Relaxed structures: Mg4As3

One point defect at a time was put into Mg4As3: Mg vacancy; As vacancy; Mg interstitial. The perfect cell has 56 atoms. Its lattice was held, and the atoms relaxed.

Mg4As3 (I-43d), relaxed in r2SCAN:
{"group": "I-43d", "cell": {"a": 8.155}, "sites": [["As", "12a", 0, 0.25, 0.375], ["Mg", "16c", 0.0765, 0.0765, 0.0765]]}

Mg4As3 (I-43d), relaxed in PBEsol:
{"group": "I-43d", "cell": {"a": 8.136}, "sites": [["As", "12a", 0, 0.25, 0.375], ["Mg", "16c", 0.0772, 0.0772, 0.0772]]}

A neutral Mg vacancy in Mg4As3 (I-43d), 56-atom cell, relaxed in r2SCAN:
{"group": "R3", "cell": {"a": 11.533, "c": 28.25}, "sites": [["As", "9b", 0.0384, 0.8338, 0.0203], ["As", "9b", 0.0413, 0.833, 0.272], ["As", "9b", 0.0418, 0.2114, 0.3975], ["As", "9b", 0.0418, 0.2073, 0.6447], ["As", "9b", 0.0435, 0.2066, 0.1465], ["As", "9b", 0.0439, 0.8326, 0.5199], ["As", "9b", 0.0469, 0.2108, 0.897], ["As", "9b", 0.0493, 0.832, 0.7678], ["Mg", "3a", 0, 0, 0.0866], ["Mg", "3a", 0, 0, 0.2133], ["Mg", "3a", 0, 0, 0.3396], ["Mg", "3a", 0, 0, 0.4621], ["Mg", "3a", 0, 0, 0.585], ["Mg", "3a", 0, 0, 0.7152], ["Mg", "3a", 0, 0, 0.9582], ["Mg", "9b", 0.1101, 0.3854, 0.7217], ["Mg", "9b", 0.115, 0.3832, 0.2197], ["Mg", "9b", 0.1159, 0.7318, 0.0961], ["Mg", "9b", 0.1159, 0.7328, 0.8456], ["Mg", "9b", 0.1167, 0.3866, 0.9713], ["Mg", "9b", 0.117, 0.7321, 0.3453], ["Mg", "9b", 0.1172, 0.7329, 0.5953], ["Mg", "9b", 0.1386, 0.4096, 0.4738]]}

A neutral Mg vacancy in Mg4As3 (I-43d), 56-atom cell, relaxed in PBEsol:
{"group": "R3", "cell": {"a": 11.507, "c": 28.185}, "sites": [["As", "9b", 0.0389, 0.8338, 0.0204], ["As", "9b", 0.0413, 0.8331, 0.2717], ["As", "9b", 0.042, 0.2072, 0.1465], ["As", "9b", 0.0421, 0.2074, 0.6449], ["As", "9b", 0.0429, 0.2118, 0.3977], ["As", "9b", 0.0436, 0.8328, 0.5199], ["As", "9b", 0.0469, 0.2092, 0.8968], ["As", "9b", 0.0482, 0.8315, 0.7679], ["Mg", "3a", 0, 0, 0.0866], ["Mg", "3a", 0, 0, 0.2124], ["Mg", "3a", 0, 0, 0.3392], ["Mg", "3a", 0, 0, 0.4617], ["Mg", "3a", 0, 0, 0.5848], ["Mg", "3a", 0, 0, 0.7143], ["Mg", "3a", 0, 0, 0.9589], ["Mg", "9b", 0.1103, 0.3857, 0.7217], ["Mg", "9b", 0.1141, 0.3839, 0.22], ["Mg", "9b", 0.1148, 0.7309, 0.8458], ["Mg", "9b", 0.1159, 0.3862, 0.9713], ["Mg", "9b", 0.1162, 0.7314, 0.3453], ["Mg", "9b", 0.1163, 0.7318, 0.096], ["Mg", "9b", 0.117, 0.7324, 0.5955], ["Mg", "9b", 0.137, 0.4094, 0.4739]]}

A neutral As vacancy in Mg4As3 (I-43d), 56-atom cell, relaxed in r2SCAN:
{"group": "I-4", "cell": {"a": 11.533, "c": 16.31}, "sites": [["As", "2a", 0, 0, 0], ["As", "2c", 0, 0.5, 0.25], ["As", "2d", 0, 0.5, 0.75], ["As", "8g", 0.0563, 0.2882, 0.5616], ["As", "8g", 0.0591, 0.8201, 0.3217], ["As", "8g", 0.0593, 0.3156, 0.0576], ["As", "8g", 0.067, 0.8117, 0.8184], ["As", "8g", 0.2419, 0.7523, 0.1313], ["Mg", "8g", 0.0465, 0.8758, 0.1539], ["Mg", "8g", 0.049, 0.3735, 0.3996], ["Mg", "8g", 0.055, 0.3724, 0.8964], ["Mg", "8g", 0.0563, 0.8683, 0.6613], ["Mg", "8g", 0.1218, 0.802, 0.9797], ["Mg", "8g", 0.1253, 0.2985, 0.7238], ["Mg", "8g", 0.1302, 0.3074, 0.2214], ["Mg", "8g", 0.132, 0.784, 0.4798]]}

A neutral As vacancy in Mg4As3 (I-43d), 56-atom cell, relaxed in PBEsol:
{"group": "I-4", "cell": {"a": 11.507, "c": 16.273}, "sites": [["As", "2a", 0, 0, 0], ["As", "2c", 0, 0.5, 0.25], ["As", "2d", 0, 0.5, 0.75], ["As", "8g", 0.0581, 0.2925, 0.5613], ["As", "8g", 0.0588, 0.8189, 0.32], ["As", "8g", 0.0599, 0.3136, 0.0596], ["As", "8g", 0.065, 0.8109, 0.8185], ["As", "8g", 0.2443, 0.7519, 0.1303], ["Mg", "8g", 0.0458, 0.8752, 0.1528], ["Mg", "8g", 0.0482, 0.3741, 0.399], ["Mg", "8g", 0.0522, 0.3738, 0.8976], ["Mg", "8g", 0.0532, 0.8689, 0.6601], ["Mg", "8g", 0.1231, 0.7996, 0.9799], ["Mg", "8g", 0.1253, 0.2984, 0.725], ["Mg", "8g", 0.1284, 0.3042, 0.2231], ["Mg", "8g", 0.1305, 0.7855, 0.4791]]}

A neutral Mg interstitial in Mg4As3 (I-43d), 56-atom cell, relaxed in r2SCAN:
{"group": "I-4", "cell": {"a": 11.533, "c": 16.31}, "sites": [["As", "4e", 0, 0, 0.2866], ["As", "4f", 0, 0.5, 0.0106], ["As", "8g", 0.049, 0.7654, 0.4512], ["As", "8g", 0.0642, 0.825, 0.9185], ["As", "8g", 0.0657, 0.3155, 0.6818], ["As", "8g", 0.0673, 0.3061, 0.1957], ["As", "8g", 0.2357, 0.2416, 0.8791], ["Mg", "2a", 0, 0, 0], ["Mg", "8g", 0.0483, 0.375, 0.8452], ["Mg", "8g", 0.0499, 0.8782, 0.1481], ["Mg", "8g", 0.0699, 0.3832, 0.3484], ["Mg", "8g", 0.0714, 0.8628, 0.5935], ["Mg", "8g", 0.1006, 0.2783, 0.023], ["Mg", "8g", 0.126, 0.7891, 0.7605], ["Mg", "8g", 0.1274, 0.7916, 0.3017], ["Mg", "8g", 0.1475, 0.3002, 0.5279]]}

A neutral Mg interstitial in Mg4As3 (I-43d), 56-atom cell, relaxed in PBEsol:
{"group": "I-4", "cell": {"a": 11.507, "c": 16.273}, "sites": [["As", "4e", 0, 0, 0.2642], ["As", "4f", 0, 0.5, 0.5004], ["As", "8g", 0.0603, 0.8037, 0.4438], ["As", "8g", 0.0612, 0.8146, 0.9288], ["As", "8g", 0.064, 0.3143, 0.1907], ["As", "8g", 0.0663, 0.316, 0.685], ["As", "8g", 0.2482, 0.7518, 0.6246], ["Mg", "2a", 0, 0, 0], ["Mg", "8g", 0.0464, 0.8733, 0.5985], ["Mg", "8g", 0.0503, 0.3757, 0.8493], ["Mg", "8g", 0.0506, 0.3777, 0.3527], ["Mg", "8g", 0.0547, 0.8651, 0.1309], ["Mg", "8g", 0.1166, 0.2907, 0.0235], ["Mg", "8g", 0.1211, 0.7964, 0.7672], ["Mg", "8g", 0.1301, 0.2989, 0.5237], ["Mg", "8g", 0.1325, 0.7932, 0.2896]]}
